Relaxed crystal structures

V2O3F (P21), relaxed in r2SCAN+U:
{"group": "P2_1", "cell": {"a": 6.032, "b": 4.527, "c": 5.466, "beta": 123.89}, "sites": [["V", "2a", -0.0129, 0, 0.7216], ["V", "2a", 0.5087, 0.5315, 0.2531], ["F", "2a", 0.1487, 0.3087, 0.0471], ["O", "2a", 0.8464, 0.7033, 0.4476], ["O", "2a", 0.6567, 0.309, 0.0536], ["O", "2a", 0.3525, 0.7081, 0.4497]]}

CrVO3F (P21), relaxed in r2SCAN+U:
{"group": "P2_1", "cell": {"a": 6.015, "b": 4.483, "c": 5.411, "beta": 123.74}, "sites": [["Cr", "2a", -0.0086, 0, 0.729], ["V", "2a", 0.5137, 0.5288, 0.2584], ["F", "2a", 0.1466, 0.304, 0.0518], ["O", "2a", 0.8444, 0.6984, 0.4402], ["O", "2a", 0.6578, 0.2952, 0.053], ["O", "2a", 0.359, 0.7037, 0.4565]]}

CrVO3F (P1), relaxed in r2SCAN+U:
{"group": "P1", "cell": {"a": 4.528, "b": 5.409, "c": 5.522, "alpha": 114.48, "beta": 90.44, "gamma": 90.2}, "sites": [["Cr", "1a", 0, 0, 0], ["Cr", "1a", 0.496, 0.0067, 0.5039], ["V", "1a", 0.4856, 0.5088, 0.9715], ["V", "1a", 0.9799, 0.4965, 0.5228], ["O", "1a", 0.1861, 0.1647, 0.3556], ["O", "1a", 0.1967, 0.66, 0.833], ["O", "1a", 0.2988, 0.1839, 0.8698], ["O", "1a", 0.6793, 0.8308, 0.1478], ["O", "1a", 0.696, 0.353, 0.6523], ["O", "1a", 0.7985, 0.845, 0.6515], ["F", "1a", 0.2768, 0.6511, 0.3375], ["F", "1a", 0.7885, 0.3534, 0.1558]]}

CrVO3F (Amm2), relaxed in r2SCAN+U:
{"group": "Amm2", "cell": {"a": 2.939, "b": 6.292, "c": 6.692}, "sites": [["Cr", "2a", 0, 0, 0], ["V", "2b", 0.5, 0, 0.5476], ["F", "2b", 0.5, 0, 0.2], ["O", "2b", 0.5, 0, 0.8126], ["O", "4d", 0, 0.308, 0.0057]]}

CrVO3F (Amm2), relaxed in PBE+U:
{"group": "Amm2", "cell": {"a": 2.948, "b": 6.341, "c": 6.988}, "sites": [["Cr", "2a", 0, 0, 0], ["V", "2b", 0.5, 0, 0.56], ["F", "2b", 0.5, 0, 0.1907], ["O", "2b", 0.5, 0, 0.8147], ["O", "4d", 0, 0.3101, 0.0096]]}

V2O3F (Amm2), relaxed in r2SCAN+U:
{"group": "Amm2", "cell": {"a": 2.984, "b": 6.293, "c": 6.684}, "sites": [["V", "2a", 0, 0, 0], ["V", "2b", 0.5, 0, 0.5446], ["F", "2b", 0.5, 0, 0.2064], ["O", "2b", 0.5, 0, 0.8075], ["O", "4d", 0, 0.3058, 0.0047]]}
